Relaxed structures from a DFT study of CH3C(C)CCH2 adsorbed on Ru(0001)

They can include metastable forms and reference structures, such as a clean host or a free molecule. Learned potentials proposed many of the starting structures, and made any amorphous part.

A slab (C5H5Ru64), relaxed in rev-vdW-DF2 with the first 32 atoms held:
74
Lattice="10.8425 0 0 -5.4212 9.3898 0 0 0 25" pbc="T T F"
Ru 0 1.565 6
Ru 2.711 1.565 6
Ru 5.421 1.565 6
Ru 8.132 1.565 6
Ru -1.355 3.912 6
Ru 1.355 3.912 6
Ru 4.066 3.912 6
Ru 6.777 3.912 6
Ru -2.711 6.26 6
Ru 0 6.26 6
Ru 2.711 6.26 6
Ru 5.421 6.26 6
Ru -4.066 8.607 6
Ru -1.355 8.607 6
Ru 1.355 8.607 6
Ru 4.066 8.607 6
Ru 1.355 0.783 8.138
Ru 4.066 0.783 8.138
Ru 6.777 0.783 8.138
Ru 9.487 0.783 8.138
Ru 0 3.13 8.138
Ru 2.711 3.13 8.138
Ru 5.421 3.13 8.138
Ru 8.132 3.13 8.138
Ru -1.355 5.477 8.138
Ru 1.355 5.477 8.138
Ru 4.066 5.477 8.138
Ru 6.777 5.477 8.138
Ru -2.711 7.825 8.138
Ru 0 7.825 8.138
Ru 2.711 7.825 8.138
Ru 5.421 7.825 8.138
Ru -1.346 8.592 10.243
Ru -0.001 1.558 10.251
Ru 2.704 1.568 10.266
Ru 5.445 1.571 10.253
Ru 8.15 1.558 10.274
Ru -1.355 3.9 10.277
Ru 1.371 3.9 10.278
Ru 4.071 3.912 10.252
Ru 6.782 3.909 10.265
Ru -2.691 6.251 10.268
Ru 0 6.266 10.287
Ru 2.719 6.255 10.268
Ru 5.428 6.255 10.273
Ru -4.064 8.598 10.28
Ru 1.347 8.599 10.28
Ru 4.073 8.605 10.27
Ru 4.099 0.841 12.331
Ru 6.827 0.802 12.33
Ru 9.507 0.771 12.333
Ru -0.015 3.14 12.324
Ru 5.446 3.143 12.319
Ru 8.117 3.115 12.332
Ru -1.347 5.417 12.334
Ru 1.346 5.503 12.335
Ru 4.068 5.477 12.328
Ru 6.785 5.473 12.335
Ru 2.681 7.822 12.339
Ru 5.424 7.812 12.341
Ru 1.364 0.746 12.405
Ru 2.696 3.137 12.403
Ru -2.806 7.753 12.388
Ru 0.048 7.795 12.44
C -1.436 8.579 13.578
C 2.609 1.162 14.025
C 3.721 0.323 14.44
C 2.415 2.534 14.478
H 1.399 2.796 14.802
H 3.178 2.976 15.137
H 5.526 0.056 15.574
C 4.591 0.63 15.629
H 4.84 1.699 15.691
H 4.064 0.351 16.557

A slab (C5H5Ru64), relaxed in rev-vdW-DF2 with the first 32 atoms held:
74
Lattice="10.8425 0 0 -5.4212 9.3898 0 0 0 25" pbc="T T F"
Ru 0 1.565 6
Ru 2.711 1.565 6
Ru 5.421 1.565 6
Ru 8.132 1.565 6
Ru -1.355 3.912 6
Ru 1.355 3.912 6
Ru 4.066 3.912 6
Ru 6.777 3.912 6
Ru -2.711 6.26 6
Ru 0 6.26 6
Ru 2.711 6.26 6
Ru 5.421 6.26 6
Ru -4.066 8.607 6
Ru -1.355 8.607 6
Ru 1.355 8.607 6
Ru 4.066 8.607 6
Ru 1.355 0.783 8.138
Ru 4.066 0.783 8.138
Ru 6.777 0.783 8.138
Ru 9.487 0.783 8.138
Ru 0 3.13 8.138
Ru 2.711 3.13 8.138
Ru 5.421 3.13 8.138
Ru 8.132 3.13 8.138
Ru -1.355 5.477 8.138
Ru 1.355 5.477 8.138
Ru 4.066 5.477 8.138
Ru 6.777 5.477 8.138
Ru -2.711 7.825 8.138
Ru 0 7.825 8.138
Ru 2.711 7.825 8.138
Ru 5.421 7.825 8.138
Ru 1.36 3.904 10.243
Ru 5.435 6.255 10.236
Ru 0.004 1.568 10.276
Ru 2.702 1.555 10.276
Ru 5.428 1.562 10.274
Ru 8.137 1.559 10.261
Ru -1.341 3.901 10.267
Ru 4.069 3.915 10.28
Ru 6.779 3.911 10.265
Ru -2.712 6.256 10.27
Ru 0.002 6.253 10.268
Ru 2.72 6.253 10.282
Ru -4.06 8.59 10.278
Ru -1.343 8.597 10.269
Ru 1.352 8.608 10.261
Ru 4.073 8.598 10.274
Ru 1.35 0.724 12.326
Ru 4.067 0.771 12.333
Ru 6.777 0.786 12.323
Ru 9.496 0.809 12.332
Ru 5.415 3.131 12.334
Ru 8.155 3.127 12.331
Ru -1.393 5.494 12.323
Ru 6.774 5.458 12.323
Ru -2.686 7.818 12.329
Ru -0.017 7.823 12.327
Ru 5.443 7.826 12.323
Ru 2.807 3.044 12.381
Ru -0.086 3.075 12.422
Ru 1.326 5.516 12.402
Ru 2.734 7.888 12.38
Ru 4.065 5.474 12.463
C 1.368 3.766 13.579
C 2.792 5.575 14.041
C 3.462 6.824 14.23
H 2.781 7.766 14.309
C 1.693 4.82 14.515
H 4.263 6.944 14.969
H -0.145 4.849 15.621
C 0.907 5.14 15.751
H 0.961 6.212 15.989
H 1.315 4.576 16.606
